Relaxed crystal structures

La3Cu5 (Cmcm), relaxed in r2SCAN:
{"group": "Cmcm", "cell": {"a": 4.284, "b": 10.524, "c": 15.458}, "sites": [["La", "8f", 0, 0.3798, 0.0913], ["La", "4c", 0, 0.1053, 0.25], ["Cu", "8f", 0, 0.6751, 0.112], ["Cu", "8f", 0, 0.0918, 0.051], ["Cu", "4c", 0, 0.8091, 0.25]]}

Y3Cu5 (P-62m), relaxed in r2SCAN:
{"group": "P-62m", "cell": {"a": 6.957, "c": 3.745}, "sites": [["Y", "3g", 0.6552, 0, 0.5], ["Cu", "3f", 0.3036, 0, 0], ["Cu", "2c", "1/3", "2/3", 0]]}

Sc3Cu5 (P-62m), relaxed in r2SCAN:
{"group": "P-62m", "cell": {"a": 6.56, "c": 3.446}, "sites": [["Sc", "3g", 0.6135, 0, 0.5], ["Cu", "3f", 0.2295, 0, 0], ["Cu", "2c", "1/3", "2/3", 0]]}

Y3Cu5 (Pnma), relaxed in r2SCAN:
{"group": "Pnma", "cell": {"a": 7.447, "b": 15.207, "c": 5.289}, "sites": [["Y", "8d", 0.9552, 0.1036, 0.6331], ["Y", "4c", 0.8203, 0.25, 0.1267], ["Cu", "8d", 0.11, 0.1086, 0.1283], ["Cu", "8d", 0.8185, 0.0341, 0.1002], ["Cu", "4c", 0.6703, 0.25, 0.6175]]}

La3Cu5 (Pnma), relaxed in r2SCAN:
{"group": "Pnma", "cell": {"a": 8.139, "b": 15.144, "c": 5.49}, "sites": [["La", "8d", 0.9474, 0.1006, 0.6349], ["La", "4c", 0.8035, 0.25, 0.1201], ["Cu", "8d", 0.1009, 0.1016, 0.1255], ["Cu", "8d", 0.8146, 0.038, 0.111], ["Cu", "4c", 0.655, 0.25, 0.6017]]}

La3Cu5 (R-3m), relaxed in r2SCAN:
{"group": "R-3m", "cell": {"a": 4.3, "c": 66.375}, "sites": [["La", "6c", 0, 0, 0.0291], ["La", "6c", 0, 0, 0.0875], ["La", "6c", 0, 0, 0.1436], ["Cu", "6c", 0, 0, 0.2165], ["Cu", "6c", 0, 0, 0.2752], ["Cu", "6c", 0, 0, 0.3333], ["Cu", "6c", 0, 0, 0.3915], ["Cu", "6c", 0, 0, 0.4498]]}

La3Cu5 (Cmcm), relaxed in r2SCAN:
{"group": "Cmcm", "cell": {"a": 3.875, "b": 41.761, "c": 4.307}, "sites": [["La", "4c", 0, 0.0445, 0.25], ["La", "4c", 0, 0.8667, 0.25], ["La", "4c", 0, 0.2188, 0.25], ["Cu", "4c", 0, 0.4853, 0.25], ["Cu", "4c", 0, 0.4259, 0.25], ["Cu", "4c", 0, 0.6038, 0.25], ["Cu", "4c", 0, 0.6631, 0.25], ["Cu", "4c", 0, 0.3053, 0.25]]}

Y3Cu5 (Cmcm), relaxed in r2SCAN:
{"group": "Cmcm", "cell": {"a": 3.626, "b": 40.074, "c": 4.205}, "sites": [["Y", "4c", 0, 0.0449, 0.25], ["Y", "4c", 0, 0.8651, 0.25], ["Y", "4c", 0, 0.2194, 0.25], ["Cu", "4c", 0, 0.4851, 0.25], ["Cu", "4c", 0, 0.4251, 0.25], ["Cu", "4c", 0, 0.6045, 0.25], ["Cu", "4c", 0, 0.6644, 0.25], ["Cu", "4c", 0, 0.3015, 0.25]]}

Gd3Cu5 (Cmcm), relaxed in r2SCAN:
{"group": "Cmcm", "cell": {"a": 3.663, "b": 40.136, "c": 4.231}, "sites": [["Gd", "4c", 0, 0.0449, 0.25], ["Gd", "4c", 0, 0.865, 0.25], ["Gd", "4c", 0, 0.221, 0.25], ["Cu", "4c", 0, 0.4851, 0.25], ["Cu", "4c", 0, 0.4249, 0.25], ["Cu", "4c", 0, 0.6046, 0.25], ["Cu", "4c", 0, 0.6646, 0.25], ["Cu", "4c", 0, 0.3031, 0.25]]}

Y3Cu5 (Cmcm), relaxed in LDA:
{"group": "Cmcm", "cell": {"a": 3.511, "b": 39.265, "c": 4.129}, "sites": [["Y", "4c", 0, 0.045, 0.25], ["Y", "4c", 0, 0.8647, 0.25], ["Y", "4c", 0, 0.22, 0.25], ["Cu", "4c", 0, 0.4851, 0.25], ["Cu", "4c", 0, 0.4248, 0.25], ["Cu", "4c", 0, 0.6049, 0.25], ["Cu", "4c", 0, 0.6649, 0.25], ["Cu", "4c", 0, 0.3012, 0.25]]}
